Relaxed crystal structures

LuBi7Ge6O24 (R3), relaxed in r2SCANh:
{"group": "R3", "cell": {"a": 14.749, "c": 9.129}, "sites": [["Lu", "3a", 0, 0, 0], ["Bi", "3a", 0, 0, 0.4838], ["Bi", "9b", 0.0507, 0.271, 0.0938], ["Bi", "9b", 0.0518, 0.7772, 0.5984], ["Ge", "9b", 0.1651, 0.7068, 0.9051], ["Ge", "9b", 0.1677, 0.4619, 0.4015], ["O", "9b", 0.0361, 0.1253, 0.6369], ["O", "9b", 0.0359, 0.9075, 0.1443], ["O", "9b", 0.0434, 0.374, 0.3325], ["O", "9b", 0.0428, 0.6751, 0.835], ["O", "9b", 0.1579, 0.4002, 0.8784], ["O", "9b", 0.1585, 0.7588, 0.3824], ["O", "9b", 0.1612, 0.011, 0.9181], ["O", "9b", 0.1735, 0.6869, 0.0919]]}

TlBi7Ge6O24 (R3), relaxed in r2SCANh:
{"group": "R3", "cell": {"a": 14.754, "c": 9.139}, "sites": [["Tl", "3a", 0, 0, 0], ["Bi", "3a", 0, 0, 0.4797], ["Bi", "9b", 0.0514, 0.2716, 0.0934], ["Bi", "9b", 0.0522, 0.7774, 0.5964], ["Ge", "9b", 0.1646, 0.707, 0.9038], ["Ge", "9b", 0.1689, 0.463, 0.3981], ["O", "9b", 0.0361, 0.126, 0.6305], ["O", "9b", 0.0417, 0.9091, 0.1492], ["O", "9b", 0.0428, 0.6761, 0.8336], ["O", "9b", 0.0446, 0.3732, 0.3314], ["O", "9b", 0.1584, 0.7575, 0.3813], ["O", "9b", 0.1586, 0.4009, 0.8729], ["O", "9b", 0.1602, 0.0095, 0.9153], ["O", "9b", 0.1736, 0.6897, 0.091]]}

Bi7AlGe6O24 (R3), relaxed in r2SCANh:
{"group": "R3", "cell": {"a": 14.789, "c": 9.142}, "sites": [["Bi", "3a", 0, 0, 0], ["Bi", "9b", 0.0496, 0.2743, 0.5963], ["Bi", "9b", 0.0523, 0.777, 0.1007], ["Al", "3a", 0, 0, 0.5842], ["Ge", "9b", 0.165, 0.7089, 0.4095], ["Ge", "9b", 0.1695, 0.4624, 0.9136], ["O", "9b", 0.0277, 0.9067, 0.6459], ["O", "9b", 0.0367, 0.1281, 0.1445], ["O", "9b", 0.043, 0.6696, 0.3345], ["O", "9b", 0.0458, 0.3724, 0.844], ["O", "9b", 0.1561, 0.3975, 0.3896], ["O", "9b", 0.1581, 0.7552, 0.8877], ["O", "9b", 0.1703, 0.0155, 0.4313], ["O", "9b", 0.1711, 0.6811, 0.593]]}

Bi8SnGe5O24 (I-4), relaxed in r2SCANh:
{"group": "I-4", "cell": {"a": 10.631, "c": 10.547}, "sites": [["Bi", "8g", 0.0905, 0.1662, 0.2912], ["Bi", "8g", 0.0922, 0.3416, 0.9653], ["Sn", "2a", 0, 0, 0], ["Ge", "2c", 0, 0.5, 0.25], ["Ge", "8g", 0.1242, 0.2467, 0.6292], ["O", "8g", 0.0337, 0.128, 0.6999], ["O", "8g", 0.041, 0.3708, 0.5599], ["O", "8g", 0.0776, 0.3835, 0.1643], ["O", "8g", 0.0791, 0.1375, 0.0898], ["O", "8g", 0.1746, 0.7913, 0.4938], ["O", "8g", 0.1904, 0.7123, 0.7456]]}

PbBi8Ge5O24 (I-4), relaxed in r2SCAN:
{"group": "I-4", "cell": {"a": 10.697, "c": 10.532}, "sites": [["Pb", "2a", 0, 0, 0], ["Bi", "8g", 0.0915, 0.1681, 0.293], ["Bi", "8g", 0.0937, 0.3429, 0.9651], ["Ge", "2c", 0, 0.5, 0.25], ["Ge", "8g", 0.1239, 0.2444, 0.6308], ["O", "8g", 0.0321, 0.128, 0.7038], ["O", "8g", 0.0435, 0.37, 0.5617], ["O", "8g", 0.0814, 0.3858, 0.1653], ["O", "8g", 0.0905, 0.1444, 0.0879], ["O", "8g", 0.1693, 0.7942, 0.4931], ["O", "8g", 0.1963, 0.7121, 0.7415]]}

Bi7ScGe6O24 (R3), relaxed in r2SCANh:
{"group": "R3", "cell": {"a": 14.706, "c": 9.138}, "sites": [["Bi", "3a", 0, 0, 0], ["Bi", "9b", 0.0505, 0.2712, 0.6087], ["Bi", "9b", 0.0526, 0.7774, 0.1132], ["Sc", "3a", 0, 0, 0.5358], ["Ge", "9b", 0.1652, 0.7072, 0.4207], ["Ge", "9b", 0.1692, 0.4636, 0.9203], ["O", "9b", 0.0331, 0.9086, 0.6599], ["O", "9b", 0.0369, 0.1267, 0.1509], ["O", "9b", 0.0427, 0.6719, 0.3479], ["O", "9b", 0.0443, 0.3736, 0.8526], ["O", "9b", 0.1571, 0.3987, 0.3958], ["O", "9b", 0.1585, 0.7571, 0.8992], ["O", "9b", 0.1596, 0.0111, 0.4367], ["O", "9b", 0.1728, 0.6854, 0.6066]]}

Bi8Ge5SiO24 (I-4), relaxed in r2SCANh:
{"group": "I-4", "cell": {"a": 10.491, "c": 10.497}, "sites": [["Bi", "8g", 0.0855, 0.3389, 0.9657], ["Bi", "8g", 0.0855, 0.1645, 0.2898], ["Ge", "2a", 0, 0, 0], ["Ge", "8g", 0.1251, 0.2487, 0.627], ["Si", "2c", 0, 0.5, 0.25], ["O", "8g", 0.036, 0.1261, 0.6957], ["O", "8g", 0.0397, 0.3735, 0.5579], ["O", "8g", 0.0623, 0.3857, 0.1648], ["O", "8g", 0.0655, 0.1258, 0.0879], ["O", "8g", 0.1763, 0.7878, 0.4949], ["O", "8g", 0.1843, 0.7137, 0.7494]]}

YBi7Ge6O24 (R3), relaxed in r2SCANh:
{"group": "R3", "cell": {"a": 14.793, "c": 9.118}, "sites": [["Y", "3a", 0, 0, 0], ["Bi", "3a", 0, 0, 0.4932], ["Bi", "9b", 0.0505, 0.2711, 0.1014], ["Bi", "9b", 0.0513, 0.7769, 0.6059], ["Ge", "9b", 0.165, 0.7068, 0.9121], ["Ge", "9b", 0.1666, 0.4604, 0.4078], ["O", "9b", 0.0354, 0.1243, 0.6472], ["O", "9b", 0.036, 0.9061, 0.1495], ["O", "9b", 0.043, 0.3741, 0.3378], ["O", "9b", 0.043, 0.677, 0.8437], ["O", "9b", 0.1583, 0.4011, 0.8864], ["O", "9b", 0.1584, 0.7598, 0.3883], ["O", "9b", 0.1649, 0.0124, 0.9253], ["O", "9b", 0.1733, 0.6862, 0.0991]]}

Bi8Ge5O20(CO4) (I-4), relaxed in r2SCANh:
{"group": "I-4", "cell": {"a": 10.411, "c": 10.382}, "sites": [["Bi", "8g", 0.0812, 0.1688, 0.2947], ["Bi", "8g", 0.0821, 0.3432, 0.9726], ["Ge", "2a", 0, 0, 0], ["Ge", "8g", 0.1256, 0.2467, 0.6327], ["C", "2c", 0, 0.5, 0.25], ["O", "8g", 0.033, 0.1246, 0.6999], ["O", "8g", 0.0435, 0.3733, 0.5604], ["O", "8g", 0.0505, 0.3992, 0.1753], ["O", "8g", 0.0604, 0.1302, 0.0894], ["O", "8g", 0.1678, 0.7868, 0.4864], ["O", "8g", 0.1884, 0.715, 0.7419]]}

Bi7InGe6O24 (R3), relaxed in r2SCANh:
{"group": "R3", "cell": {"a": 14.682, "c": 9.14}, "sites": [["Bi", "3a", 0, 0, 0], ["Bi", "9b", 0.0514, 0.2707, 0.6155], ["Bi", "9b", 0.0533, 0.7778, 0.1178], ["In", "3a", 0, 0, 0.5302], ["Ge", "9b", 0.1649, 0.7067, 0.4256], ["Ge", "9b", 0.1704, 0.465, 0.9226], ["O", "9b", 0.0371, 0.1265, 0.1518], ["O", "9b", 0.0392, 0.9101, 0.6699], ["O", "9b", 0.0425, 0.6732, 0.3534], ["O", "9b", 0.0451, 0.3735, 0.8576], ["O", "9b", 0.1548, 0.0096, 0.4389], ["O", "9b", 0.1579, 0.3996, 0.3964], ["O", "9b", 0.1583, 0.7565, 0.9044], ["O", "9b", 0.1735, 0.6885, 0.6124]]}
